Relaxed structures: P21/c Co2Al9(001) on Fm-3m Co(111)

2 cells of Co2Al9(001) on 15 of Co(111), with [1-10] along [3-41]; the film is strained by +3.5% and +1.1% in the plane and −1.0% along its normal. The learned potential PET-MAD placed the film on the substrate, for up to three pairs of terminations. DFT then relaxed up to 6 Å on each side of the interface, with the rest of the substrate held and the rest of the film rigid, and the same atoms of each slab alone.

The interface (54 Al and 102 Co atoms), relaxed in r2SCAN+rVV10:
156
Lattice="-2.4765 8.5788 0 -8.6677 -2.1447 0 0 0 36" pbc="T T F"
Co -7.429 -1.43 6.513
Co -8.668 0.715 6.513
Co -6.191 0.715 6.513
Co -3.715 0.715 6.513
Co -1.238 0.715 6.513
Co -9.906 2.86 6.513
Co -7.429 2.86 6.513
Co -4.953 2.86 6.513
Co -2.476 2.86 6.513
Co -8.668 5.004 6.513
Co -6.191 5.004 6.513
Co -3.715 5.004 6.513
Co -7.429 7.149 6.513
Co -4.953 7.149 6.513
Co -2.476 7.149 6.513
Co -8.668 -0.715 8.534
Co -6.191 -0.715 8.534
Co -3.715 -0.715 8.534
Co -7.429 1.43 8.534
Co -4.953 1.43 8.534
Co -2.476 1.43 8.534
Co -8.668 3.574 8.534
Co -6.191 3.575 8.534
Co -3.715 3.575 8.534
Co -1.238 3.575 8.534
Co -9.906 5.719 8.534
Co -7.429 5.719 8.534
Co -4.953 5.719 8.534
Co -2.476 5.719 8.534
Co -3.715 7.864 8.534
Co -7.429 0 10.557
Co -4.953 0 10.557
Co -2.476 0 10.557
Co 0 0 10.557
Co -8.668 2.145 10.557
Co -6.191 2.145 10.557
Co -3.715 2.145 10.557
Co -1.238 2.145 10.557
Co -9.906 4.289 10.557
Co -7.429 4.289 10.557
Co -4.953 4.289 10.557
Co -2.477 4.289 10.557
Co -8.668 6.434 10.557
Co -6.191 6.434 10.557
Co -3.715 6.434 10.557
Co -7.425 -1.441 12.548
Co -3.724 0.708 12.546
Co -1.243 0.701 12.549
Co -8.681 0.717 12.557
Co -6.202 0.715 12.558
Co -9.916 2.869 12.563
Co -7.428 2.866 12.565
Co -4.954 2.868 12.568
Co -2.49 2.866 12.56
Co -8.663 5.007 12.575
Co -6.19 5.012 12.589
Co -3.721 5.012 12.584
Co -7.431 7.149 12.568
Co -4.952 7.146 12.589
Co -2.475 7.149 12.59
Co -8.649 -0.747 14.509
Co -4.956 1.436 14.548
Co -2.478 1.42 14.509
Co -6.206 -0.717 14.564
Co -3.73 -0.718 14.593
Co -7.445 1.435 14.565
Co -8.674 3.561 14.568
Co -6.191 3.579 14.604
Co -3.735 3.595 14.622
Co -1.274 3.595 14.565
Co -9.885 5.721 14.616
Co -7.425 5.738 14.619
Co -2.485 5.713 14.635
Co -3.71 7.857 14.633
Co -4.945 5.712 14.66
Co -1.183 2.1 16.39
Co -7.47 0.004 16.536
Co -5.02 0.041 16.526
Co -2.5 0.032 16.536
Co -6.186 2.102 16.546
Co -3.667 2.118 16.485
Co -7.467 4.287 16.526
Co -8.643 -2.137 16.616
Co -8.702 2.111 16.568
Co -9.887 4.286 16.552
Co -6.161 6.47 16.638
Co -5.01 4.249 16.723
Co -2.515 4.245 16.692
Co -3.692 6.423 16.694
Co -8.644 6.485 16.672
Al -1.95 2.37 18.501
Al -7.305 2.787 18.501
Al -4.128 -0.471 18.585
Al -4.672 2.265 18.625
Al -9.99 2.903 18.629
Al -7.09 5.476 18.641
Al -3.901 8.024 18.606
Al -9.872 5.639 18.669
Al -6.94 -0.106 18.89
Al -4.124 5.157 18.902
Co -2.886 0.892 20.078
Co -8.498 4.125 20.102
Al -0.485 0.761 20.587
Al -8.689 1.696 20.604
Al -6.066 3.784 20.636
Al -5.542 7.059 20.668
Al -5.195 1.03 20.902
Al -2.77 3.246 20.85
Al -8.3 6.468 20.855
Al -2.193 6.507 20.851
Co -7.256 -0.156 21.354
Co -4.176 5.179 21.391
Al -2.935 0.848 22.44
Al -8.573 4.075 22.456
Al -9.31 0.255 22.803
Al -7.017 1.765 22.763
Al -6.232 5.577 22.785
Al -10.349 6.449 22.822
Al -3.929 7.078 22.827
Al -4.746 3.223 22.865
Al -2.446 4.746 23.145
Al -5.571 -0.617 23.165
Co -1.246 0.437 24.191
Co -6.818 3.654 24.191
Al -8.843 2.346 24.71
Al -2.731 2.343 24.704
Al -8.303 5.56 24.704
Al -5.747 7.707 24.71
Al -8.003 -0.35 25.05
Al -5.522 1.741 25.092
Al -4.908 5.012 25.05
Al -2.426 7.103 25.092
Co -5.603 -0.677 25.584
Co -2.508 4.685 25.584
Al -1.213 0.401 26.611
Al -6.785 3.618 26.611
Al -3.964 0.486 26.898
Al -1.212 3.124 26.875
Al -9.536 3.703 26.898
Al -6.785 6.341 26.875
Al -3.984 3.176 26.955
Al -9.556 6.393 26.955
Al -6.825 0.607 27.31
Al -3.729 5.969 27.31
Co -2.534 1.652 28.392
Co -8.107 4.869 28.392
Al -8.929 -0.231 29.124
Al -7.572 2.663 29.133
Al -5.833 5.131 29.124
Al -4.477 8.025 29.133
Al -4.66 1.306 29.417
Al -2.854 3.793 29.371
Al -10.232 4.524 29.417
Al -8.426 7.01 29.371
Co -6.802 0.543 29.568
Co -3.707 5.905 29.568

The strained slab of P21/c Co2Al9(001) alone (54 Al and 12 Co atoms), relaxed in r2SCAN+rVV10:
66
Lattice="-2.4765 8.5788 0 -8.6677 -2.1447 0 0 0 25.6" pbc="T T F"
Al -4.491 -0.441 7.334
Al -1.385 2.324 7.343
Al -7.082 2.561 7.258
Al -10.063 2.776 7.334
Al -6.957 5.541 7.343
Al -3.986 7.922 7.258
Al -4.403 2.486 7.452
Al -9.975 5.704 7.452
Al -7.226 -0.15 7.787
Al -4.131 5.211 7.787
Co -2.908 0.906 8.579
Co -8.48 4.123 8.58
Al -0.521 0.604 9.401
Al -8.659 1.734 9.373
Al -6.093 3.821 9.401
Al -5.563 7.096 9.373
Al -5.271 1.101 9.606
Al -2.706 3.261 9.571
Al -8.278 6.478 9.571
Al -2.175 6.463 9.605
Co -7.273 -0.191 10.204
Co -4.178 5.171 10.204
Al -2.951 0.869 11.098
Al -8.523 4.086 11.098
Al -9.318 0.251 11.549
Al -6.222 5.612 11.549
Al -7.046 1.742 11.564
Al -4.746 3.206 11.609
Al -10.318 6.423 11.609
Al -3.951 7.104 11.565
Al -5.559 -0.592 11.906
Al -2.463 4.77 11.906
Co -1.254 0.451 12.933
Co -6.826 3.668 12.933
Al -2.739 2.357 13.446
Al -8.311 5.574 13.446
Al -8.851 2.36 13.452
Al -5.755 7.722 13.452
Al -8.011 -0.335 13.792
Al -5.53 1.755 13.834
Al -4.916 5.026 13.792
Al -2.434 7.117 13.834
Co -5.611 -0.663 14.326
Co -2.516 4.699 14.326
Al -1.221 0.416 15.352
Al -6.793 3.633 15.352
Al -3.972 0.5 15.64
Al -1.22 3.138 15.617
Al -9.544 3.717 15.64
Al -6.792 6.355 15.617
Al -3.992 3.191 15.697
Al -9.564 6.408 15.697
Al -6.833 0.621 16.052
Al -3.737 5.983 16.052
Co -2.542 1.667 17.134
Co -8.114 4.884 17.134
Al -8.937 -0.216 17.866
Al -7.58 2.678 17.875
Al -5.841 5.146 17.866
Al -4.485 8.04 17.875
Al -2.862 3.807 18.113
Al -8.434 7.024 18.113
Al -4.667 1.321 18.159
Al -10.239 4.538 18.159
Co -6.81 0.558 18.31
Co -3.715 5.919 18.31

The interface (54 Al and 102 Co atoms), relaxed in r2SCAN+rVV10:
156
Lattice="-2.4765 8.5788 0 -8.6677 -2.1447 0 0 0 35.84" pbc="T T F"
Co -7.429 -1.43 6.587
Co -8.668 0.715 6.587
Co -6.191 0.715 6.587
Co -3.715 0.715 6.587
Co -1.238 0.715 6.587
Co -9.906 2.86 6.587
Co -7.429 2.86 6.587
Co -4.953 2.86 6.587
Co -2.476 2.86 6.587
Co -8.668 5.004 6.587
Co -6.191 5.004 6.587
Co -3.715 5.004 6.587
Co -7.429 7.149 6.587
Co -4.953 7.149 6.587
Co -2.476 7.149 6.587
Co -8.668 -0.715 8.609
Co -6.191 -0.715 8.609
Co -3.715 -0.715 8.609
Co -7.429 1.43 8.609
Co -4.953 1.43 8.609
Co -2.476 1.43 8.609
Co -8.668 3.574 8.609
Co -6.191 3.575 8.609
Co -3.715 3.575 8.609
Co -1.238 3.575 8.609
Co -9.906 5.719 8.609
Co -7.429 5.719 8.609
Co -4.953 5.719 8.609
Co -2.476 5.719 8.609
Co -3.715 7.864 8.609
Co -7.429 0 10.631
Co -4.953 0 10.631
Co -2.476 0 10.631
Co 0 0 10.631
Co -8.668 2.145 10.631
Co -6.191 2.145 10.631
Co -3.715 2.145 10.631
Co -1.238 2.145 10.631
Co -9.906 4.289 10.631
Co -7.429 4.289 10.631
Co -4.953 4.289 10.631
Co -2.477 4.289 10.631
Co -8.668 6.434 10.631
Co -6.191 6.434 10.631
Co -3.715 6.434 10.631
Co -7.43 -1.435 12.644
Co -8.677 0.711 12.627
Co -6.196 0.711 12.629
Co -3.713 0.709 12.632
Co -1.244 0.706 12.643
Co -7.441 2.866 12.629
Co -4.953 2.856 12.635
Co -2.478 2.855 12.642
Co -8.671 5.002 12.643
Co -6.189 5.006 12.635
Co -3.712 5.005 12.644
Co -7.429 7.15 12.642
Co -9.915 2.86 12.652
Co -4.953 7.15 12.652
Co -2.484 7.149 12.662
Co -8.692 -0.725 14.64
Co -7.439 1.432 14.605
Co -4.944 1.399 14.618
Co -6.203 3.562 14.636
Co -3.708 3.574 14.648
Co -6.183 -0.725 14.671
Co -3.715 -0.709 14.681
Co -2.492 1.419 14.661
Co -8.687 3.57 14.682
Co -1.235 3.57 14.668
Co -9.894 5.703 14.674
Co -7.416 5.7 14.651
Co -4.941 5.715 14.667
Co -2.481 5.721 14.705
Co -3.721 7.864 14.722
Co -7.475 0.013 16.549
Co -6.146 2.068 16.54
Co -8.599 -2.121 16.645
Co -3.759 2.152 16.626
Co -4.989 4.246 16.599
Co -7.416 4.256 16.65
Co -8.627 6.402 16.633
Co -6.186 6.418 16.621
Co -4.963 -0.015 16.734
Co -2.506 -0.006 16.715
Co -8.6 2.113 16.666
Co -1.28 2.126 16.66
Co -2.445 4.252 16.67
Co -3.71 6.427 16.736
Co -9.918 4.256 16.766
Al -6.61 -0.752 18.577
Al -6.915 2.765 18.622
Al -3.783 4.718 18.626
Co -6.142 5.079 18.599
Co -8.954 -0.324 18.719
Al -3.57 8.072 18.66
Al -2.851 1.749 18.791
Al -9.675 2.039 18.834
Al -8.647 5.083 18.774
Al -6.289 7.548 18.833
Co -5.148 0.965 19.396
Co -2.142 6.251 19.48
Al -5.064 3.075 20.51
Al -10.505 6.327 20.507
Al -7.412 1.053 20.561
Al -4.296 6.546 20.707
Al -6.756 5.256 20.807
Al -1.179 1.996 20.858
Al -5.703 -0.963 21.026
Al -2.695 4.37 21.045
Al -3.546 0.588 21.238
Al -9.155 3.753 21.223
Co -7.875 -0.619 22.301
Co -4.814 4.729 22.298
Al -1.214 0.134 22.765
Al -9.226 1.393 22.83
Al -6.821 3.377 22.758
Al -6.16 6.748 22.831
Al -6.002 0.82 23.08
Al -3.543 2.815 23.092
Al -9.09 6.027 23.062
Al -2.899 6.154 23.101
Co -3.592 0.462 23.662
Co -9.164 3.679 23.662
Al -7.943 -0.647 24.683
Al -4.848 4.715 24.683
Al -4.987 -1.025 25.03
Al -2.033 1.625 25.019
Al -7.737 2.101 24.982
Al -1.892 4.337 25.03
Al -7.605 4.842 25.019
Al -4.642 7.463 24.982
Al -4.812 1.756 25.451
Al -10.384 4.973 25.451
Co -9.148 0.646 26.393
Co -6.053 6.008 26.393
Al -6.759 0.333 26.994
Al -0.581 0.412 26.96
Al -6.154 3.629 26.96
Al -3.663 5.694 26.994
Al -3.374 -0.243 27.176
Al -8.946 2.974 27.176
Al -2.826 3.041 27.22
Al -8.398 6.258 27.22
Co -4.81 1.69 27.945
Co -10.382 4.907 27.945
Al -9.18 0.591 28.811
Al -6.084 5.953 28.811
Al -6.899 2.17 29.111
Al -3.803 7.531 29.111
Al -7.583 -1.614 29.202
Al -5.273 -0.311 29.211
Al -4.487 3.748 29.202
Al -2.177 5.051 29.211
Al -2.82 1.254 29.316
Al -8.392 4.471 29.316

The strained slab of P21/c Co2Al9(001) alone (54 Al and 12 Co atoms), relaxed in r2SCAN+rVV10:
66
Lattice="-2.4765 8.5788 0 -8.6677 -2.1447 0 0 0 25.6" pbc="T T F"
Co -0.889 1.998 7.249
Co -6.461 5.215 7.249
Al -7.303 0.267 7.359
Al -5.936 2.993 7.408
Al -4.207 5.628 7.359
Al -2.84 8.355 7.409
Al -1.33 4.229 7.635
Al -6.901 7.447 7.636
Al -3.122 1.562 7.658
Al -8.694 4.778 7.657
Co -5.298 0.947 8.444
Co -2.202 6.309 8.444
Al -0.96 1.951 9.505
Al -6.532 5.168 9.506
Al -5.916 -0.928 9.947
Al -7.35 1.398 9.853
Al -2.82 4.434 9.947
Al -4.255 6.76 9.852
Al -5.024 2.702 10.008
Al -10.596 5.918 10.009
Al -3.548 0.387 10.199
Al -9.119 3.604 10.199
Co -7.913 -0.62 11.273
Co -4.817 4.742 11.273
Al -1.31 0.281 11.749
Al -6.882 3.498 11.749
Al -9.386 1.325 11.778
Al -6.29 6.687 11.778
Al -5.997 0.798 12.12
Al -3.438 2.858 12.136
Al -9.009 6.075 12.136
Al -2.901 6.16 12.12
Co -3.602 0.458 12.664
Co -9.174 3.675 12.664
Al -7.953 -0.651 13.685
Al -4.857 4.711 13.685
Al -4.997 -1.029 14.033
Al -2.043 1.621 14.021
Al -7.747 2.097 13.984
Al -1.902 4.333 14.033
Al -7.615 4.838 14.021
Al -4.652 7.459 13.984
Al -4.822 1.752 14.454
Al -10.394 4.969 14.454
Co -9.158 0.643 15.395
Co -6.062 6.004 15.395
Al -6.769 0.329 15.997
Al -0.591 0.408 15.962
Al -6.163 3.625 15.962
Al -3.673 5.691 15.997
Al -3.384 -0.247 16.179
Al -8.956 2.97 16.179
Al -2.836 3.037 16.223
Al -8.408 6.254 16.223
Co -4.819 1.686 16.947
Co -10.392 4.903 16.947
Al -9.19 0.587 17.813
Al -6.094 5.949 17.813
Al -6.909 2.166 18.113
Al -3.813 7.528 18.113
Al -7.593 -1.617 18.205
Al -5.283 -0.315 18.213
Al -4.497 3.744 18.205
Al -2.187 5.047 18.213
Al -2.829 1.25 18.318
Al -8.402 4.468 18.318
